Relaxed structures from a DFT study of interstitial Ni at the 30° Shockley partial in Si (Fd-3m)

They can include metastable forms and reference structures, such as a clean host or a free molecule. Learned potentials proposed many of the starting structures, and made any amorphous part.

The defect in the perfect supercell (NiSi576, charge +2), relaxed in r2SCAN:
577
Lattice="20.0042 -18.8602 0 20.0042 18.8602 0 0 0 15.3993" pbc="T T T"
Si 20.004 -16.5 0.001
Si 22.227 -15.716 0.001
Si 22.227 -13.358 0.001
Si 17.78 -12.576 0
Si 24.449 -12.574 0.002
Si 11.111 -10.217 -0.001
Si 17.78 -10.215 -0.001
Si 24.447 -10.216 0.001
Si 13.333 -9.433 -0.001
Si 20.002 -9.431 0.001
Si 26.67 -9.432 0.002
Si 13.335 -7.073 0
Si 20.002 -7.072 0.001
Si 26.667 -7.074 0.001
Si 8.89 -6.29 0.002
Si 15.556 -6.289 0.001
Si 22.224 -6.288 0.002
Si 28.89 -6.291 0.003
Si 8.89 -3.931 0.001
Si 15.557 -3.929 0.001
Si 22.224 -3.929 0.001
Si 28.89 -3.932 0
Si 35.562 -3.944 0.021
Si 4.451 -3.146 0.005
Si 11.112 -3.146 0.002
Si 17.779 -3.145 0.001
Si 24.445 -3.144 0.001
Si 31.112 -3.147 0
Si 4.449 -0.787 0.005
Si 11.113 -0.787 0.001
Si 17.78 -0.785 0.001
Si 24.445 -0.786 0.001
Si 31.11 -0.789 0.001
Si 37.799 -0.779 0.023
Si 0.011 0.001 0.016
Si 6.671 -0.002 0.003
Si 13.335 -0.003 0.002
Si 20.002 -0.001 0.002
Si 26.667 -0.001 0.001
Si 33.336 -0.016 0.031
Si 6.668 2.357 0.001
Si 13.335 2.356 0.002
Si 20.003 2.358 0.002
Si 26.668 2.357 -0.001
Si 8.89 3.141 0.002
Si 15.557 3.14 0.003
Si 22.224 3.143 0.001
Si 28.89 3.142 -0.001
Si 8.889 5.499 0.002
Si 15.558 5.5 0.003
Si 22.226 5.502 0.002
Si 28.891 5.5 -0.001
Si 11.112 6.283 0.003
Si 17.781 6.281 0.005
Si 24.448 6.285 0.001
Si 31.113 6.284 -0.001
Si 11.111 8.642 0.002
Si 17.784 8.64 0.007
Si 24.449 8.644 0.002
Si 13.332 9.426 0.003
Si 20.006 9.422 0.007
Si 26.671 9.428 0.001
Si 13.332 11.787 0.003
Si 20.011 11.78 0.013
Si 26.672 11.787 0.002
Si 15.558 12.557 0.019
Si 22.232 12.568 0.008
Si 22.236 14.927 0.01
Si 18.893 -15.716 1.926
Si 18.893 -13.357 1.925
Si 25.56 -13.36 1.926
Si 14.444 -12.576 1.922
Si 21.115 -12.573 1.926
Si 14.446 -10.216 1.922
Si 21.114 -10.215 1.926
Si 27.781 -10.217 1.926
Si 16.668 -9.432 1.925
Si 23.336 -9.431 1.927
Si 10.001 -7.074 1.925
Si 16.669 -7.072 1.925
Si 23.335 -7.072 1.926
Si 30.002 -7.075 1.927
Si 12.223 -6.289 1.925
Si 18.89 -6.288 1.926
Si 25.557 -6.288 1.927
Si 32.225 -6.292 1.93
Si 5.56 -3.931 1.929
Si 12.224 -3.93 1.925
Si 18.891 -3.928 1.926
Si 25.556 -3.93 1.925
Si 32.224 -3.933 1.923
Si 34.447 -3.154 1.939
Si 7.781 -3.146 1.928
Si 14.446 -3.146 1.926
Si 21.112 -3.144 1.926
Si 27.778 -3.145 1.925
Si 1.121 -0.786 1.936
Si 7.781 -0.787 1.927
Si 14.447 -0.787 1.926
Si 21.113 -0.785 1.926
Si 27.777 -0.787 1.925
Si 34.462 -0.795 1.942
Si 3.34 0 1.931
Si 10.003 -0.003 1.927
Si 16.668 -0.002 1.927
Si 23.335 0 1.926
Si 29.998 -0.001 1.926
Si 36.679 0.001 1.939
Si 3.334 2.358 1.926
Si 10.002 2.356 1.926
Si 16.669 2.357 1.927
Si 23.335 2.359 1.926
Si 30.002 2.357 1.922
Si 36.675 2.36 1.92
Si 5.557 3.142 1.927
Si 12.223 3.14 1.927
Si 18.891 3.141 1.928
Si 25.557 3.143 1.925
Si 32.225 3.138 1.922
Si 12.224 5.499 1.927
Si 18.893 5.499 1.929
Si 25.559 5.501 1.925
Si 32.227 5.499 1.92
Si 7.778 6.284 1.927
Si 14.445 6.283 1.928
Si 21.115 6.283 1.929
Si 27.78 6.285 1.925
Si 14.446 8.643 1.928
Si 21.117 8.641 1.931
Si 27.782 8.643 1.925
Si 9.999 9.426 1.928
Si 16.67 9.421 1.933
Si 23.339 9.427 1.929
Si 30.004 9.427 1.925
Si 16.674 11.78 1.939
Si 23.341 11.785 1.931
Si 18.893 12.572 1.932
Si 25.562 12.571 1.929
Si 18.893 14.932 1.922
Si 21.116 15.715 1.93
Si 20.006 -16.501 3.85
Si 15.557 -13.356 3.846
Si 17.78 -12.573 3.849
Si 11.112 -10.218 3.847
Si 17.78 -10.214 3.849
Si 13.333 -9.432 3.848
Si 13.335 -7.073 3.849
Si 22.223 -3.928 3.85
Si 28.889 -3.931 3.849
Si 24.445 -3.144 3.85
Si 31.11 -3.146 3.847
Si 24.446 -0.785 3.85
Si 31.114 -0.787 3.847
Si 26.669 2.357 3.849
Si 33.339 2.358 3.846
Si 28.89 3.142 3.848
Si 35.559 3.145 3.843
Si 28.892 5.5 3.848
Si 31.115 6.283 3.847
Si 17.781 15.715 3.849
Si 22.227 -15.716 3.851
Si 22.227 -13.358 3.85
Si 24.449 -12.574 3.851
Si 24.448 -10.216 3.851
Si 20.002 -9.43 3.85
Si 26.67 -9.432 3.852
Si 20.002 -7.071 3.85
Si 26.669 -7.074 3.851
Si 8.89 -6.289 3.851
Si 15.557 -6.289 3.851
Si 22.224 -6.287 3.851
Si 28.891 -6.289 3.852
Si 8.892 -3.931 3.852
Si 15.558 -3.929 3.85
Si 35.565 -3.935 3.855
Si 4.447 -3.144 3.853
Si 11.114 -3.146 3.852
Si 17.779 -3.145 3.851
Si 4.45 -0.786 3.854
Si 11.114 -0.787 3.851
Si 17.78 -0.785 3.851
Si 37.79 -0.786 3.856
Si 0.003 0 3.857
Si 6.671 -0.001 3.853
Si 13.335 -0.003 3.852
Si 20.001 -0.001 3.852
Si 26.667 -0.001 3.85
Si 33.335 -0.002 3.855
Si 6.668 2.357 3.851
Si 13.336 2.356 3.852
Si 20.003 2.358 3.852
Si 8.89 3.141 3.852
Si 15.557 3.141 3.852
Si 22.224 3.143 3.852
Si 8.89 5.499 3.851
Si 15.558 5.5 3.852
Si 22.226 5.501 3.853
Si 11.112 6.283 3.853
Si 17.781 6.283 3.854
Si 24.448 6.286 3.852
Si 11.112 8.642 3.852
Si 17.783 8.641 3.856
Si 24.45 8.643 3.852
Si 13.334 9.426 3.853
Si 20.004 9.429 3.854
Si 26.671 9.429 3.851
Si 13.335 11.785 3.853
Si 20.006 11.788 3.855
Si 26.673 11.786 3.852
Si 15.557 12.567 3.86
Si 22.228 12.572 3.855
Si 22.229 14.931 3.853
Si 18.892 -15.715 5.773
Si 18.893 -13.357 5.773
Si 25.561 -13.359 5.775
Si 14.444 -12.571 5.77
Si 21.115 -12.573 5.775
Si 14.446 -10.213 5.772
Si 21.114 -10.214 5.774
Si 27.782 -10.217 5.776
Si 10 -9.432 5.773
Si 16.668 -9.431 5.775
Si 23.337 -9.43 5.776
Si 10.002 -7.073 5.774
Si 16.669 -7.071 5.775
Si 23.336 -7.072 5.775
Si 30.003 -7.074 5.776
Si 12.223 -6.289 5.775
Si 18.89 -6.287 5.776
Si 25.558 -6.287 5.776
Si 32.225 -6.289 5.776
Si 5.559 -3.93 5.776
Si 12.225 -3.93 5.775
Si 18.891 -3.928 5.775
Si 25.555 -3.929 5.773
Si 32.223 -3.931 5.769
Si 7.781 -3.145 5.777
Si 14.446 -3.145 5.776
Si 21.112 -3.143 5.776
Si 27.776 -3.144 5.773
Si 34.444 -3.145 5.769
Si 1.116 -0.785 5.779
Si 7.782 -0.787 5.777
Si 14.447 -0.786 5.776
Si 21.113 -0.785 5.775
Si 27.78 -0.786 5.773
Si 34.45 -0.786 5.777
Si 3.337 0 5.778
Si 10.003 -0.002 5.777
Si 16.669 -0.001 5.777
Si 23.334 0 5.775
Si 30.002 -0.001 5.773
Si 36.67 0.005 5.77
Si 3.336 2.359 5.775
Si 10.002 2.356 5.776
Si 16.669 2.358 5.777
Si 23.336 2.358 5.775
Si 30.003 2.358 5.771
Si 36.673 2.363 5.766
Si 5.558 3.143 5.776
Si 12.224 3.141 5.777
Si 18.891 3.142 5.778
Si 25.557 3.143 5.774
Si 32.225 3.142 5.771
Si 12.224 5.499 5.777
Si 18.893 5.501 5.778
Si 25.559 5.501 5.775
Si 32.227 5.501 5.771
Si 7.779 6.285 5.777
Si 14.446 6.284 5.777
Si 21.114 6.287 5.779
Si 27.781 6.286 5.774
Si 14.447 8.643 5.777
Si 21.116 8.647 5.779
Si 27.783 8.644 5.774
Si 10 9.427 5.777
Si 16.669 9.426 5.78
Si 23.338 9.429 5.778
Si 16.671 11.785 5.782
Si 23.34 11.787 5.777
Si 18.892 12.572 5.78
Si 25.561 12.572 5.777
Si 18.895 14.931 5.771
Si 21.117 15.717 5.779
Si 20.006 -16.499 7.697
Si 22.228 -15.716 7.7
Si 15.556 -13.352 7.693
Si 22.227 -13.357 7.699
Si 17.78 -12.574 7.699
Si 24.449 -12.573 7.701
Si 11.111 -10.214 7.697
Si 17.781 -10.214 7.699
Si 24.448 -10.215 7.7
Si 13.333 -9.43 7.698
Si 20.003 -9.43 7.7
Si 26.67 -9.431 7.701
Si 13.335 -7.071 7.699
Si 20.003 -7.071 7.7
Si 26.669 -7.073 7.7
Si 8.891 -6.289 7.701
Si 15.557 -6.288 7.7
Si 22.225 -6.287 7.701
Si 28.892 -6.289 7.701
Si 8.892 -3.931 7.7
Si 15.558 -3.928 7.701
Si 22.224 -3.928 7.7
Si 28.886 -3.93 7.696
Si 35.556 -3.931 7.686
Si 4.449 -3.144 7.702
Si 11.113 -3.146 7.701
Si 17.78 -3.144 7.701
Si 24.445 -3.143 7.7
Si 31.106 -3.144 7.69
Si 4.448 -0.786 7.701
Si 11.114 -0.787 7.701
Si 17.781 -0.784 7.701
Si 24.445 -0.785 7.699
Si 31.114 -0.785 7.696
Si 37.788 -0.777 7.686
Si 0.002 0.003 7.703
Si 6.67 -0.001 7.702
Si 13.336 -0.002 7.702
Si 20.002 0 7.702
Si 26.666 0 7.697
Si 33.338 -0.003 7.704
Si 6.669 2.357 7.7
Si 13.336 2.357 7.701
Si 20.003 2.359 7.702
Si 26.668 2.358 7.697
Si 33.337 2.358 7.694
Si 8.891 3.142 7.701
Si 15.557 3.142 7.702
Si 22.225 3.143 7.701
Si 28.889 3.144 7.695
Si 35.556 3.15 7.687
Si 8.89 5.5 7.701
Si 15.558 5.502 7.702
Si 22.227 5.502 7.701
Si 28.892 5.502 7.697
Si 11.112 6.284 7.702
Si 17.78 6.285 7.704
Si 24.449 6.286 7.701
Si 31.113 6.288 7.695
Si 11.111 8.643 7.701
Si 17.782 8.645 7.704
Si 24.45 8.644 7.701
Si 13.334 9.427 7.702
Si 20.003 9.431 7.706
Si 26.672 9.429 7.7
Si 13.333 11.786 7.7
Si 20.006 11.792 7.704
Si 26.673 11.787 7.701
Si 15.555 12.57 7.705
Si 22.229 12.573 7.704
Si 22.232 14.931 7.7
Si 17.769 15.725 7.685
Si 18.894 -15.718 9.623
Si 18.894 -13.356 9.623
Si 25.561 -13.359 9.625
Si 14.443 -12.571 9.619
Si 21.116 -12.573 9.625
Si 14.445 -10.212 9.622
Si 21.115 -10.213 9.624
Si 27.781 -10.217 9.625
Si 16.668 -9.431 9.624
Si 23.337 -9.43 9.626
Si 10.001 -7.073 9.625
Si 16.669 -7.071 9.624
Si 23.336 -7.071 9.625
Si 30.003 -7.074 9.626
Si 12.223 -6.289 9.625
Si 18.891 -6.287 9.626
Si 25.558 -6.287 9.626
Si 32.226 -6.291 9.626
Si 5.559 -3.93 9.626
Si 12.225 -3.93 9.626
Si 18.891 -3.927 9.625
Si 25.556 -3.929 9.624
Si 32.215 -3.932 9.61
Si 34.436 -3.153 9.603
Si 7.781 -3.145 9.626
Si 14.446 -3.146 9.626
Si 21.113 -3.143 9.626
Si 27.777 -3.144 9.622
Si 1.115 -0.784 9.626
Si 7.781 -0.787 9.626
Si 14.447 -0.786 9.626
Si 21.114 -0.784 9.626
Si 27.775 -0.785 9.621
Si 34.454 -0.788 9.631
Si 3.337 0.002 9.627
Si 10.003 -0.002 9.627
Si 16.669 -0.001 9.627
Si 23.336 0 9.626
Si 29.994 0.003 9.616
Si 36.673 0.014 9.604
Si 3.336 2.36 9.624
Si 10.002 2.357 9.626
Si 16.67 2.359 9.626
Si 23.336 2.359 9.625
Si 29.999 2.361 9.618
Si 36.672 2.373 9.607
Si 5.559 3.143 9.626
Si 12.224 3.141 9.627
Si 18.891 3.142 9.627
Si 25.558 3.143 9.624
Si 32.219 3.15 9.613
Si 12.224 5.501 9.626
Si 18.893 5.502 9.627
Si 25.56 5.501 9.625
Si 32.224 5.507 9.619
Si 7.779 6.285 9.626
Si 14.446 6.284 9.627
Si 21.115 6.286 9.627
Si 27.781 6.286 9.624
Si 14.446 8.645 9.626
Si 21.117 8.645 9.627
Si 27.783 8.644 9.624
Si 9.999 9.427 9.626
Si 16.669 9.427 9.63
Si 23.339 9.429 9.627
Si 30.005 9.428 9.624
Si 16.671 11.791 9.63
Si 23.34 11.788 9.627
Si 18.89 12.579 9.631
Si 25.562 12.572 9.627
Si 18.893 14.946 9.597
Si 21.12 15.718 9.625
Si 20.004 -16.504 11.549
Si 22.228 -15.719 11.549
Si 15.555 -13.351 11.543
Si 22.225 -13.358 11.549
Si 17.78 -12.575 11.548
Si 11.111 -10.216 11.549
Si 17.78 -10.214 11.548
Si 13.333 -9.432 11.549
Si 13.335 -7.072 11.549
Si 20.002 -7.071 11.55
Si 35.545 -3.975 11.505
Si 28.886 -3.93 11.546
Si 31.105 -3.138 11.531
Si 24.447 -0.785 11.55
Si 31.099 -0.779 11.54
Si 37.806 -0.744 11.517
Si 26.669 -0.001 11.55
Si 33.316 0.014 11.538
Si 26.669 2.358 11.549
Si 33.326 2.372 11.537
Si 28.89 3.143 11.547
Si 35.55 3.148 11.528
Si 28.892 5.501 11.548
Si 31.114 6.284 11.548
Si 17.816 15.669 11.55
Si 24.449 -12.575 11.551
Si 24.447 -10.216 11.55
Si 20.003 -9.431 11.55
Si 26.67 -9.432 11.551
Si 26.669 -7.073 11.55
Si 8.89 -6.289 11.551
Si 15.557 -6.289 11.55
Si 22.224 -6.287 11.551
Si 28.892 -6.289 11.551
Si 8.891 -3.93 11.55
Si 15.558 -3.929 11.55
Si 22.224 -3.928 11.55
Si 4.447 -3.145 11.551
Si 11.113 -3.146 11.551
Si 17.779 -3.145 11.551
Si 24.446 -3.144 11.55
Si 4.447 -0.786 11.551
Si 11.114 -0.787 11.551
Si 17.78 -0.785 11.551
Si 0.02 -0.011 11.57
Si 6.669 -0.002 11.552
Si 13.335 -0.003 11.552
Si 20.002 -0.001 11.551
Si 6.668 2.357 11.55
Si 13.336 2.357 11.551
Si 20.003 2.359 11.551
Si 8.89 3.141 11.552
Si 15.557 3.141 11.552
Si 22.225 3.143 11.551
Si 8.889 5.5 11.551
Si 15.558 5.502 11.552
Si 22.227 5.502 11.551
Si 11.112 6.282 11.552
Si 17.781 6.284 11.553
Si 24.448 6.286 11.551
Si 11.11 8.642 11.551
Si 17.782 8.646 11.553
Si 24.45 8.644 11.551
Si 13.332 9.423 11.553
Si 20.004 9.429 11.552
Si 26.671 9.429 11.55
Si 13.331 11.785 11.553
Si 20.007 11.79 11.552
Si 26.672 11.787 11.551
Si 15.563 12.538 11.575
Si 22.23 12.572 11.553
Si 22.229 14.93 11.55
Ni 36.102 -1.955 12.487
Si 36.667 2.386 13.45
Si 18.894 -15.716 13.472
Si 18.894 -13.355 13.473
Si 25.56 -13.359 13.475
Si 14.444 -12.577 13.473
Si 21.116 -12.573 13.475
Si 14.446 -10.215 13.473
Si 21.114 -10.213 13.474
Si 27.781 -10.216 13.476
Si 16.668 -9.433 13.475
Si 23.337 -9.431 13.476
Si 10.001 -7.074 13.475
Si 16.668 -7.072 13.474
Si 23.335 -7.072 13.475
Si 30.002 -7.071 13.477
Si 12.223 -6.29 13.475
Si 18.89 -6.288 13.475
Si 25.558 -6.288 13.476
Si 32.226 -6.286 13.477
Si 5.557 -3.93 13.476
Si 12.224 -3.93 13.475
Si 18.891 -3.928 13.475
Si 25.557 -3.929 13.475
Si 32.209 -3.918 13.456
Si 34.433 -3.185 13.505
Si 7.78 -3.146 13.476
Si 14.446 -3.146 13.476
Si 21.113 -3.144 13.476
Si 27.779 -3.145 13.475
Si 1.121 -0.793 13.495
Si 7.78 -0.787 13.476
Si 14.447 -0.786 13.476
Si 21.113 -0.785 13.475
Si 27.779 -0.786 13.475
Si 34.411 -0.738 13.477
Si 3.341 -0.001 13.479
Si 10.002 -0.003 13.476
Si 16.669 -0.002 13.476
Si 23.335 -0.001 13.475
Si 30.001 -0.001 13.475
Si 36.689 0.038 13.518
Si 3.334 2.358 13.475
Si 10.002 2.356 13.476
Si 16.669 2.358 13.476
Si 23.336 2.358 13.475
Si 30 2.358 13.472
Si 5.557 3.142 13.476
Si 12.224 3.14 13.477
Si 18.891 3.142 13.477
Si 25.558 3.142 13.475
Si 32.223 3.139 13.473
Si 12.223 5.5 13.476
Si 18.893 5.502 13.477
Si 25.559 5.501 13.475
Si 32.226 5.5 13.473
Si 7.779 6.285 13.476
Si 14.446 6.283 13.478
Si 21.115 6.286 13.476
Si 27.781 6.285 13.474
Si 14.446 8.644 13.478
Si 21.116 8.645 13.477
Si 27.782 8.644 13.475
Si 10.001 9.428 13.477
Si 16.671 9.42 13.483
Si 23.338 9.428 13.477
Si 30.004 9.428 13.475
Si 16.681 11.781 13.498
Si 23.34 11.787 13.478
Si 18.904 12.559 13.488
Si 25.562 12.572 13.477
Si 18.913 14.916 13.486
Si 21.13 15.708 13.485
Si 15.558 -13.358 15.396
Si 33.34 2.351 15.394
Si 35.56 3.138 15.394
Si 17.777 15.717 15.395
